Relaxed structures: I4/mmm In(101) on R-3m CuAlO2(01-12)

7 cells of In(101) on 4 of CuAlO2(01-12), with [1-3-1] along [2-1-10]; the film is strained by +1.2% and −1.2% in the plane and +0.3% along its normal. The learned potential PET-MAD placed the film on the substrate, for up to three pairs of terminations. DFT then relaxed up to 6 Å on each side of the interface, with the rest of the substrate held and the rest of the film rigid, and the same atoms of each slab alone.

The interface (Al32Cu32In35O64), relaxed in r2SCAN+rVV10:
163
Lattice="-5.6686 0 0 -2.8343 -11.7613 0 0 0 44.8" pbc="T T F"
O -7.087 -8.943 7.014
O -4.253 -8.943 7.014
O -4.253 -3.063 7.014
O -1.418 -3.063 7.014
Cu -7.086 -10.729 7.502
Cu -4.251 -10.729 7.502
Cu -4.251 -4.849 7.502
Cu -1.417 -4.849 7.502
Al -5.669 -7.971 7.578
Al -2.835 -7.971 7.578
Al -5.669 -2.09 7.578
Al -2.835 -2.09 7.578
O -7.087 -6.675 7.923
O -4.252 -6.675 7.923
O -4.252 -0.794 7.923
O -1.418 -0.794 7.923
O -5.67 -8.22 9.412
O -2.835 -8.22 9.412
O -5.67 -2.34 9.412
O -2.835 -2.34 9.412
Cu -5.668 -10.009 9.883
Cu -2.833 -10.009 9.883
Al -7.087 -7.051 9.853
Al -4.253 -7.051 9.853
Cu -5.668 -4.128 9.883
Cu -2.833 -4.128 9.883
Al -4.253 -1.17 9.853
Al -1.418 -1.17 9.853
O -5.669 -5.908 10.361
O -2.835 -5.908 10.361
O -5.669 -0.027 10.361
O -2.835 -0.027 10.361
O -7.086 -7.507 11.709
O -4.252 -7.507 11.709
O -4.252 -1.626 11.709
O -1.417 -1.626 11.709
Cu -7.086 -9.296 12.219
Cu -4.252 -9.296 12.219
Al -5.669 -6.355 12.219
Al -2.834 -6.355 12.219
Cu -4.252 -3.415 12.219
Cu -1.417 -3.415 12.219
Al -5.669 -0.475 12.219
Al -2.834 -0.475 12.219
O -7.086 -11.084 12.737
O -4.252 -11.084 12.737
O -4.252 -5.204 12.737
O -1.417 -5.204 12.737
O -5.669 -6.824 14.058
O -2.834 -6.824 14.058
O -5.669 -0.944 14.058
O -2.834 -0.944 14.058
Al -7.086 -11.553 14.576
Al -4.252 -11.553 14.576
Cu -5.669 -8.613 14.576
Cu -2.834 -8.613 14.576
Al -4.252 -5.672 14.576
Al -1.417 -5.672 14.576
Cu -5.669 -2.732 14.576
Cu -2.834 -2.732 14.576
O -5.669 -10.401 15.095
O -2.834 -10.401 15.095
O -5.669 -4.521 15.095
O -2.834 -4.521 15.095
O -7.086 -6.141 16.416
O -4.252 -6.141 16.416
O -4.252 -0.261 16.416
O -1.417 -0.261 16.416
Al -5.669 -10.87 16.934
Al -2.834 -10.87 16.934
Cu -7.086 -7.93 16.934
Cu -4.252 -7.93 16.934
Al -5.669 -4.989 16.934
Al -2.834 -4.989 16.934
Cu -4.252 -2.049 16.934
Cu -1.417 -2.049 16.934
O -7.086 -9.718 17.452
O -4.252 -9.718 17.452
O -4.252 -3.838 17.452
O -1.417 -3.838 17.452
O -5.669 -11.339 18.773
O -2.834 -11.339 18.773
O -5.669 -5.458 18.773
O -2.834 -5.458 18.773
Al -7.086 -10.187 19.292
Al -4.252 -10.187 19.292
Cu -5.669 -7.247 19.292
Cu -2.834 -7.247 19.292
Al -4.252 -4.306 19.292
Al -1.417 -4.306 19.292
Cu -5.669 -1.366 19.292
Cu -2.834 -1.366 19.292
O -5.669 -9.036 19.805
O -2.835 -9.036 19.806
O -5.668 -3.155 19.804
O -2.835 -3.155 19.806
O -7.086 -10.645 21.146
O -4.252 -10.644 21.147
O -4.252 -4.764 21.147
O -1.418 -4.764 21.146
Cu -7.085 -6.544 21.633
Cu -4.254 -6.545 21.635
Cu -4.253 -0.664 21.634
Cu -1.416 -0.664 21.633
Al -5.669 -9.5 21.654
Al -2.835 -9.498 21.653
Al -5.669 -3.62 21.652
Al -2.835 -3.618 21.653
O -7.084 -8.332 22.116
O -4.255 -8.333 22.12
O -4.256 -2.453 22.118
O -1.415 -2.453 22.115
O -2.835 -9.899 23.55
O -5.668 -9.897 23.558
O -5.668 -4.013 23.555
O -2.835 -4.02 23.552
Al -7.089 -8.643 23.941
Al -4.253 -8.643 23.948
Al -4.251 -2.761 23.946
Al -1.422 -2.763 23.94
Cu -2.834 -11.706 24.047
Cu -2.834 -5.827 24.031
Cu -5.672 -11.703 24.073
Cu -5.673 -5.817 24.107
O -5.673 -7.642 24.515
O -2.836 -7.628 24.473
O -5.674 -1.752 24.516
O -2.834 -1.754 24.462
In -5.864 -11.46 26.973
In -2.996 -6.468 27.003
In -5.855 -4.793 26.962
In -3.035 -9.857 27.1
In -5.832 -1.42 27.064
In -5.832 -8.089 27.162
In -3.005 -3.089 27.201
In -5.252 -9.739 29.849
In -2.424 -8.03 29.831
In -5.235 -6.317 29.84
In -5.259 -3.012 29.835
In -2.412 -1.282 29.83
In -8.069 -11.388 29.853
In -2.393 -4.701 29.862
In -4.269 -11.406 32.531
In -7.103 -9.726 32.531
In -4.269 -8.046 32.531
In -7.103 -6.365 32.531
In -4.269 -4.685 32.531
In -1.435 -3.005 32.531
In -4.269 -1.325 32.531
In -6.171 -11.394 35.167
In -3.336 -9.714 35.167
In -6.171 -8.034 35.167
In -3.336 -6.354 35.167
In -6.171 -4.673 35.167
In -3.336 -2.993 35.167
In -0.502 -1.313 35.167
In -8.077 -11.374 37.875
In -5.243 -9.694 37.875
In -2.408 -8.014 37.875
In -5.243 -6.333 37.875
In -2.408 -4.653 37.875
In -5.243 -2.973 37.875
In -2.408 -1.293 37.875

The strained slab of I4/mmm In(101) alone (In35), relaxed in r2SCAN+rVV10:
35
Lattice="-5.6686 0 0 -2.8343 -11.7613 0 0 0 24" pbc="T T F"
In -6.141 -11.342 6.59
In -3.305 -9.662 6.59
In -6.138 -7.98 6.589
In -3.303 -6.303 6.596
In -6.136 -4.621 6.593
In -3.303 -2.946 6.594
In -0.47 -1.263 6.591
In -8.093 -11.339 9.319
In -5.255 -9.658 9.317
In -2.419 -7.982 9.32
In -5.257 -6.298 9.32
In -2.424 -4.62 9.321
In -5.261 -2.937 9.32
In -2.427 -1.257 9.318
In -4.326 -11.345 11.987
In -7.161 -9.665 11.987
In -4.326 -7.985 11.987
In -7.16 -6.304 11.987
In -4.326 -4.624 11.987
In -1.492 -2.944 11.987
In -4.326 -1.264 11.987
In -6.228 -11.333 14.623
In -3.394 -9.653 14.623
In -6.228 -7.973 14.623
In -3.394 -6.293 14.623
In -6.228 -4.612 14.623
In -3.394 -2.932 14.623
In -0.559 -1.252 14.623
In -8.134 -11.313 17.331
In -5.3 -9.633 17.331
In -2.465 -7.953 17.331
In -5.3 -6.272 17.331
In -2.465 -4.592 17.331
In -5.3 -2.912 17.331
In -2.465 -1.232 17.331
